Relaxed structures from a DFT study of interstitial Ni at the 90° Shockley partial in Si (Fd-3m)

They can include metastable forms and reference structures, such as a clean host or a free molecule. Learned potentials proposed many of the starting structures, and made any amorphous part.

The defect in the dipole's cell (NiSi576), relaxed in r2SCAN:
577
Lattice="18.8602 -18.9094 0.0129 21.0645 18.9094 -0.0214 0 0 15.3992" pbc="T T T"
Si 19.643 -16.149 0.019
Si 21.83 -15.348 0.02
Si 15.077 -12.992 0.014
Si 21.74 -12.99 0.014
Si 17.297 -12.2 0.017
Si 23.924 -12.161 0.012
Si 10.551 -9.863 0.017
Si 17.265 -9.834 0.013
Si 23.9 -9.819 0.008
Si 19.49 -9.051 0.011
Si 19.52 -6.69 0.011
Si 26.128 -6.698 -0.001
Si 8.259 -5.884 0.01
Si 15.071 -5.895 0.005
Si 21.748 -5.901 0.008
Si 28.34 -5.931 0.021
Si 28.38 -3.585 0.029
Si 15.167 -3.529 0.004
Si 21.852 -3.542 0.008
Si 3.68 -2.758 0.021
Si 17.441 -2.756 0.005
Si 24.086 -2.753 0
Si 17.737 -0.406 0.013
Si 1.083 0.397 0.032
Si 19.975 0.398 -0.005
Si 20.254 2.747 0.006
Si 34.019 2.714 0.018
Si 7.34 2.79 0.002
Si 13.743 2.895 0.016
Si 22.502 3.543 0.006
Si 15.952 3.606 0.007
Si 36.229 3.552 0.004
Si 29.377 5.843 0.017
Si 16.015 5.941 0.009
Si 22.615 5.902 0.004
Si 31.627 6.645 -0.001
Si 18.225 6.71 0.003
Si 24.86 6.678 0.007
Si 24.892 9.045 0.003
Si 11.643 9.063 -0.01
Si 18.248 9.056 0.005
Si 13.848 9.827 0.024
Si 20.455 9.849 -0.001
Si 27.128 9.826 0.014
Si 20.422 12.205 -0.003
Si 27.103 12.203 0.002
Si 16.022 12.937 -0.009
Si 22.63 12.995 -0.004
Si 22.536 15.354 -0.006
Si 18.105 16.136 -0.009
Si 30.592 -2.849 0.144
Si 3.349 -0.398 0.082
Si 7.63 0.428 0.072
Ni 30.279 1.402 0.103
Si 29.272 3.462 0.054
Si 13.826 12.16 0.055
Si 13.347 0.613 0.263
Si 31.163 -0.638 0.713
Si 11.134 0.616 1.255
Si 33.355 -0.606 1.69
Si 11.719 -3.425 1.806
Si 10.578 2.868 1.76
Si 16.327 -16.144 1.943
Si 18.528 -15.344 1.945
Si 18.425 -12.987 1.939
Si 25.025 -12.959 1.923
Si 13.912 -12.242 1.94
Si 20.632 -12.197 1.937
Si 13.9 -9.853 1.931
Si 20.599 -9.841 1.933
Si 27.188 -9.819 1.906
Si 16.138 -9.056 1.94
Si 29.405 -9.094 1.925
Si 9.431 -9.043 1.944
Si 22.806 -9.043 1.934
Si 29.401 -6.774 1.932
Si 16.169 -6.682 1.941
Si 22.833 -6.693 1.932
Si 9.435 -6.638 1.931
Si 18.415 -5.905 1.938
Si 25.048 -5.912 1.925
Si 11.687 -5.824 1.869
Si 25.135 -3.561 1.927
Si 4.833 -3.535 1.949
Si 18.518 -3.542 1.94
Si 33.751 -2.9 1.933
Si 20.769 -2.751 1.93
Si 14.056 -2.701 1.908
Si 21.043 -0.4 1.913
Si 27.608 -0.44 1.887
Si 23.314 0.388 1.864
Si 37.713 0.405 1.919
Si 23.603 2.738 1.924
Si 4.077 2.761 1.935
Si 16.964 2.756 1.937
Si 32.772 3.417 1.945
Si 19.19 3.546 1.934
Si 25.889 3.491 1.923
Si 6.227 3.608 1.905
Si 12.711 3.73 1.921
Si 32.74 5.821 1.927
Si 19.296 5.901 1.929
Si 25.986 5.866 1.921
Si 12.735 6.038 1.93
Si 14.949 6.74 1.934
Si 21.52 6.698 1.928
Si 8.343 6.768 1.862
Si 28.267 9.025 1.937
Si 14.953 9.068 1.944
Si 21.555 9.057 1.927
Si 17.153 9.846 1.93
Si 23.78 9.846 1.926
Si 17.118 12.189 1.93
Si 23.755 12.21 1.924
Si 19.309 12.989 1.923
Si 25.979 13.007 1.927
Si 19.211 15.34 1.916
Si 21.397 16.143 1.917
Si 21.083 18.502 1.928
Si 31.593 -6.005 2.017
Si 27.35 -2.793 1.957
Si 7.057 -2.707 1.957
Si 14.528 -0.373 2.009
Si 4.48 0.414 2.002
Si 16.745 0.401 1.961
Si 30.445 2.681 2.04
Si 28.252 6.623 1.959
Si 31.572 -3.679 2.082
Si 6.792 -0.34 2.107
Si 29.804 0.325 2.325
Si 11.233 -0.342 3.462
Si 34.265 0.342 3.697
Si 9.468 3.684 3.695
Si 26.09 -9.069 3.839
Si 12.777 -9.031 3.848
Si 26.093 -6.742 3.85
Si 12.792 -6.632 3.825
Si 24.072 -2.762 3.848
Si 10.658 -2.649 3.754
Si 24.288 -0.408 3.825
Si 36.573 -0.415 3.791
Si 1.104 0.405 3.849
Si 26.506 0.36 3.775
Si 34.005 2.709 3.841
Si 13.684 2.783 3.827
Si 22.513 3.541 3.849
Si 36.224 3.535 3.843
Si 22.627 5.904 3.847
Si 9.45 6.008 3.764
Si 24.875 6.683 3.844
Si 24.91 9.059 3.846
Si 20.413 12.194 3.849
Si 27.146 12.25 3.846
Si 22.62 12.985 3.847
Si 22.519 15.341 3.842
Si 18.109 16.146 3.84
Si 19.649 -16.146 3.871
Si 21.834 -15.342 3.871
Si 15.071 -13.008 3.861
Si 21.736 -12.991 3.863
Si 17.293 -12.211 3.863
Si 23.928 -12.194 3.858
Si 10.547 -9.872 3.865
Si 23.891 -9.851 3.855
Si 17.265 -9.847 3.86
Si 19.49 -9.059 3.859
Si 19.521 -6.7 3.857
Si 28.308 -6.039 3.854
Si 15.054 -5.87 3.864
Si 21.745 -5.905 3.856
Si 8.322 -5.805 3.864
Si 28.33 -3.732 3.863
Si 21.847 -3.55 3.852
Si 34.818 -3.613 3.884
Si 15.126 -3.492 3.87
Si 8.31 -3.389 3.854
Si 3.655 -2.767 3.865
Si 17.42 -2.743 3.866
Si 3.336 -0.406 3.872
Si 17.72 -0.393 3.921
Si 13.429 0.426 3.901
Si 19.991 0.396 3.871
Si 20.265 2.748 3.857
Si 26.975 2.687 3.87
Si 7.295 2.893 3.857
Si 15.9 3.554 3.857
Si 29.359 5.805 3.91
Si 15.992 5.906 3.858
Si 31.609 6.633 3.857
Si 18.207 6.688 3.853
Si 11.642 6.774 3.851
Si 18.237 9.038 3.851
Si 11.638 9.094 3.858
Si 13.855 9.819 3.876
Si 20.445 9.838 3.852
Si 27.15 9.857 3.854
Si 13.84 12.142 3.907
Si 16.02 12.955 3.864
Si 30.462 -2.863 4.019
Si 29.315 3.397 3.967
Si 7.704 0.602 4.124
Si 29.902 -0.617 4.547
Si 9.907 0.607 5.124
Si 27.687 -0.614 5.528
Si 10.445 2.851 5.628
Si 11.709 -3.434 5.739
Si 33.418 -0.432 5.723
Si 37.701 0.396 5.711
Si 8.357 6.748 5.714
Si 21.105 18.51 5.746
Si 16.308 -16.154 5.793
Si 18.514 -15.355 5.796
Si 18.416 -12.997 5.792
Si 25.024 -12.944 5.796
Si 13.942 -12.206 5.785
Si 20.624 -12.207 5.789
Si 20.589 -9.852 5.787
Si 13.916 -9.831 5.771
Si 27.195 -9.828 5.759
Si 22.796 -9.06 5.78
Si 29.4 -9.065 5.793
Si 9.429 -9.048 5.79
Si 16.151 -9.047 5.782
Si 16.18 -6.681 5.778
Si 22.817 -6.714 5.782
Si 29.397 -6.743 5.801
Si 9.433 -6.647 5.786
Si 31.601 -6 5.841
Si 18.425 -5.905 5.781
Si 25.027 -5.944 5.775
Si 11.68 -5.832 5.764
Si 4.818 -3.553 5.78
Si 25.087 -3.609 5.778
Si 18.53 -3.547 5.779
Si 27.297 -2.898 5.768
Si 20.78 -2.752 5.779
Si 33.703 -2.795 5.785
Si 7.027 -2.709 5.771
Si 14.017 -2.695 5.818
Si 21.058 -0.402 5.79
Si 4.319 0.407 5.823
Si 16.586 0.407 5.845
Si 23.295 0.402 5.77
Si 16.95 2.75 5.785
Si 4.081 2.772 5.783
Si 23.597 2.752 5.779
Si 19.184 3.539 5.778
Si 25.874 3.525 5.778
Si 32.858 3.507 5.789
Si 6.237 3.63 5.801
Si 12.657 3.584 5.754
Si 12.703 5.929 5.762
Si 19.294 5.898 5.777
Si 25.973 5.891 5.777
Si 32.785 5.88 5.777
Si 14.915 6.696 5.783
Si 21.522 6.689 5.773
Si 28.231 6.658 5.804
Si 14.936 9.036 5.797
Si 21.555 9.049 5.773
Si 28.259 9.045 5.784
Si 17.144 9.816 5.777
Si 23.78 9.833 5.772
Si 17.121 12.157 5.774
Si 23.75 12.198 5.768
Si 19.305 12.988 5.772
Si 25.972 12.992 5.77
Si 19.216 15.345 5.767
Si 21.404 16.146 5.768
Si 31.576 -3.677 5.89
Si 6.527 -0.375 5.883
Si 14.264 -0.334 5.947
Si 30.634 2.672 5.883
Si 31.234 0.369 6.181
Si 9.813 -0.373 7.309
Si 26.759 0.332 7.535
Si 10.407 -2.681 7.596
Si 24.441 -0.41 7.638
Si 34.516 0.37 7.613
Si 9.464 3.676 7.587
Si 9.442 5.998 7.641
Si 19.646 -16.149 7.72
Si 21.833 -15.347 7.72
Si 15.073 -12.996 7.716
Si 21.741 -12.99 7.714
Si 17.294 -12.202 7.717
Si 23.925 -12.161 7.712
Si 10.549 -9.866 7.717
Si 17.263 -9.836 7.713
Si 23.9 -9.819 7.708
Si 12.785 -9.053 7.698
Si 19.488 -9.052 7.711
Si 26.107 -9.038 7.685
Si 12.814 -6.667 7.675
Si 19.519 -6.691 7.711
Si 26.127 -6.699 7.699
Si 8.259 -5.884 7.71
Si 15.07 -5.896 7.705
Si 21.747 -5.902 7.708
Si 28.34 -5.932 7.721
Si 28.384 -3.587 7.729
Si 34.808 -3.633 7.686
Si 8.184 -3.511 7.699
Si 15.167 -3.53 7.704
Si 21.85 -3.543 7.708
Si 3.68 -2.758 7.72
Si 17.441 -2.756 7.704
Si 24.084 -2.754 7.699
Si 17.736 -0.406 7.713
Si 36.726 -0.41 7.667
Si 1.085 0.397 7.732
Si 19.974 0.398 7.695
Si 20.257 2.747 7.705
Si 27.021 2.691 7.666
Si 34.014 2.705 7.718
Si 7.34 2.79 7.701
Si 13.742 2.895 7.716
Si 29.331 3.43 7.742
Si 22.508 3.543 7.704
Si 36.225 3.548 7.707
Si 15.95 3.606 7.707
Si 29.362 5.827 7.718
Si 16.015 5.941 7.708
Si 22.617 5.902 7.703
Si 31.61 6.641 7.7
Si 11.646 6.74 7.682
Si 18.226 6.71 7.703
Si 24.862 6.676 7.705
Si 24.893 9.044 7.702
Si 11.643 9.062 7.69
Si 18.248 9.056 7.705
Si 13.849 9.825 7.723
Si 20.455 9.849 7.698
Si 27.129 9.826 7.712
Si 20.422 12.205 7.696
Si 27.103 12.202 7.7
Si 16.02 12.941 7.689
Si 22.631 12.995 7.695
Si 22.537 15.353 7.693
Si 18.104 16.134 7.69
Si 3.35 -0.399 7.782
Si 7.63 0.427 7.772
Si 13.827 12.157 7.754
Si 30.598 -2.856 7.852
Si 13.348 0.613 7.963
Si 31.139 -0.614 8.36
Si 11.134 0.616 8.954
Si 33.339 -0.607 9.374
Si 11.719 -3.424 9.505
Si 10.577 2.867 9.46
Si 16.328 -16.145 9.642
Si 18.528 -15.344 9.644
Si 18.426 -12.988 9.639
Si 25.025 -12.959 9.623
Si 13.898 -12.255 9.639
Si 20.632 -12.197 9.637
Si 13.893 -9.863 9.63
Si 20.599 -9.841 9.633
Si 27.187 -9.82 9.606
Si 16.133 -9.062 9.639
Si 29.405 -9.096 9.625
Si 9.431 -9.042 9.643
Si 22.806 -9.042 9.634
Si 29.4 -6.777 9.631
Si 16.166 -6.686 9.641
Si 22.834 -6.692 9.631
Si 9.435 -6.637 9.63
Si 18.413 -5.907 9.637
Si 25.049 -5.91 9.624
Si 11.687 -5.824 9.569
Si 25.138 -3.558 9.626
Si 4.834 -3.536 9.649
Si 18.517 -3.543 9.64
Si 33.749 -2.898 9.63
Si 20.768 -2.752 9.63
Si 14.056 -2.701 9.608
Si 21.042 -0.4 9.613
Si 27.598 -0.43 9.574
Si 23.313 0.39 9.564
Si 37.712 0.403 9.617
Si 23.616 2.739 9.618
Si 4.078 2.76 9.635
Si 16.964 2.756 9.636
Si 32.732 3.383 9.636
Si 19.19 3.546 9.632
Si 25.91 3.49 9.614
Si 6.228 3.608 9.605
Si 12.711 3.73 9.621
Si 32.721 5.799 9.622
Si 19.297 5.901 9.628
Si 25.988 5.867 9.62
Si 12.735 6.037 9.63
Si 14.949 6.739 9.634
Si 21.521 6.697 9.627
Si 8.343 6.767 9.562
Si 28.267 9.028 9.636
Si 14.953 9.067 9.644
Si 21.555 9.057 9.626
Si 17.153 9.847 9.629
Si 23.78 9.845 9.625
Si 17.118 12.189 9.627
Si 23.755 12.21 9.623
Si 19.309 12.988 9.622
Si 25.979 13.007 9.626
Si 19.211 15.339 9.615
Si 21.397 16.143 9.616
Si 21.083 18.502 9.627
Si 31.594 -6.015 9.717
Si 27.354 -2.787 9.654
Si 7.057 -2.707 9.656
Si 14.528 -0.373 9.709
Si 4.48 0.413 9.702
Si 16.745 0.402 9.661
Si 30.378 2.645 9.732
Si 28.25 6.629 9.656
Si 31.576 -3.692 9.781
Si 6.793 -0.34 9.807
Si 29.793 0.339 9.996
Si 11.233 -0.342 11.162
Si 34.257 0.336 11.389
Si 9.468 3.683 11.395
Si 26.089 -9.07 11.538
Si 12.776 -9.031 11.547
Si 26.091 -6.743 11.549
Si 12.792 -6.632 11.524
Si 24.073 -2.76 11.547
Si 10.658 -2.648 11.453
Si 24.291 -0.406 11.523
Si 36.569 -0.417 11.487
Si 1.103 0.404 11.548
Si 26.509 0.367 11.474
Si 33.993 2.704 11.531
Si 13.684 2.783 11.527
Si 22.516 3.54 11.542
Si 36.215 3.532 11.535
Si 22.627 5.904 11.547
Si 9.45 6.008 11.464
Si 24.875 6.684 11.543
Si 18.237 9.038 11.55
Si 24.91 9.059 11.545
Si 20.413 12.194 11.548
Si 27.146 12.251 11.546
Si 22.62 12.985 11.546
Si 22.519 15.341 11.541
Si 18.11 16.145 11.539
Si 19.649 -16.146 11.569
Si 21.834 -15.342 11.57
Si 15.068 -13.011 11.558
Si 21.736 -12.992 11.562
Si 17.291 -12.213 11.561
Si 23.927 -12.194 11.557
Si 10.548 -9.873 11.563
Si 23.89 -9.852 11.555
Si 17.264 -9.848 11.559
Si 19.489 -9.06 11.558
Si 19.521 -6.7 11.556
Si 28.306 -6.042 11.552
Si 15.054 -5.87 11.564
Si 21.745 -5.905 11.555
Si 8.322 -5.804 11.564
Si 28.327 -3.735 11.561
Si 34.82 -3.615 11.579
Si 15.126 -3.492 11.569
Si 21.847 -3.55 11.551
Si 8.31 -3.389 11.554
Si 3.655 -2.767 11.564
Si 17.42 -2.743 11.566
Si 3.335 -0.407 11.571
Si 17.721 -0.393 11.621
Si 13.429 0.426 11.601
Si 19.992 0.396 11.572
Si 20.267 2.748 11.553
Si 26.973 2.695 11.577
Si 7.295 2.892 11.557
Si 15.9 3.554 11.556
Si 29.354 5.819 11.611
Si 15.992 5.906 11.558
Si 31.608 6.632 11.555
Si 18.208 6.688 11.552
Si 11.642 6.773 11.551
Si 11.638 9.093 11.558
Si 13.856 9.816 11.577
Si 20.445 9.838 11.551
Si 27.15 9.859 11.553
Si 13.841 12.138 11.608
Si 16.02 12.953 11.561
Si 30.463 -2.876 11.71
Si 29.305 3.422 11.678
Si 7.704 0.602 11.824
Si 29.893 -0.625 12.187
Si 9.907 0.607 12.824
Si 27.696 -0.612 13.22
Si 10.445 2.851 13.328
Si 11.709 -3.434 13.439
Si 33.445 -0.446 13.434
Si 37.697 0.396 13.408
Si 8.357 6.748 13.414
Si 21.102 18.51 13.445
Si 16.303 -16.153 13.487
Si 18.51 -15.356 13.492
Si 18.415 -12.997 13.489
Si 25.024 -12.944 13.496
Si 13.947 -12.202 13.482
Si 20.624 -12.207 13.488
Si 20.589 -9.852 13.486
Si 13.918 -9.828 13.47
Si 27.195 -9.828 13.459
Si 22.796 -9.059 13.479
Si 29.4 -9.064 13.493
Si 9.43 -9.048 13.489
Si 16.153 -9.045 13.481
Si 16.182 -6.679 13.477
Si 22.817 -6.713 13.481
Si 29.397 -6.742 13.5
Si 9.434 -6.646 13.485
Si 31.601 -5.999 13.54
Si 18.426 -5.904 13.48
Si 25.028 -5.943 13.474
Si 11.681 -5.831 13.463
Si 4.818 -3.553 13.48
Si 25.088 -3.607 13.476
Si 18.531 -3.546 13.479
Si 27.298 -2.895 13.465
Si 20.781 -2.751 13.478
Si 33.71 -2.806 13.487
Si 7.027 -2.71 13.471
Si 14.017 -2.695 13.518
Si 21.062 -0.402 13.49
Si 4.318 0.407 13.522
Si 16.587 0.408 13.545
Si 23.3 0.401 13.472
Si 16.952 2.75 13.484
Si 4.08 2.772 13.483
Si 23.587 2.752 13.477
Si 19.186 3.539 13.475
Si 25.856 3.529 13.476
Si 32.865 3.51 13.485
Si 6.236 3.63 13.5
Si 12.658 3.584 13.454
Si 12.703 5.929 13.462
Si 19.294 5.898 13.476
Si 25.97 5.894 13.479
Si 32.794 5.882 13.472
Si 14.915 6.696 13.484
Si 21.522 6.688 13.473
Si 28.229 6.663 13.505
Si 14.936 9.035 13.498
Si 21.554 9.049 13.473
Si 28.258 9.05 13.486
Si 17.144 9.816 13.476
Si 23.78 9.833 13.472
Si 17.121 12.157 13.473
Si 23.75 12.198 13.468
Si 19.305 12.988 13.472
Si 25.972 12.992 13.47
Si 19.215 15.345 13.467
Si 21.403 16.146 13.467
Si 31.576 -3.675 13.588
Si 6.527 -0.375 13.583
Si 14.264 -0.334 13.646
Si 30.65 2.685 13.55
Si 31.266 0.366 13.762
Si 9.813 -0.374 15.009
Si 26.779 0.332 15.241
Si 10.407 -2.682 15.296
Si 24.452 -0.41 15.339
Si 34.518 0.378 15.326
Si 9.464 3.676 15.287
Si 9.442 5.999 15.341
Si 12.788 -9.05 15.397
Si 26.107 -9.038 15.384
Si 12.815 -6.665 15.374
Si 34.811 -3.638 15.389
Si 8.184 -3.511 15.398
Si 36.727 -0.408 15.368
Si 26.984 2.699 15.374
Si 11.646 6.741 15.382
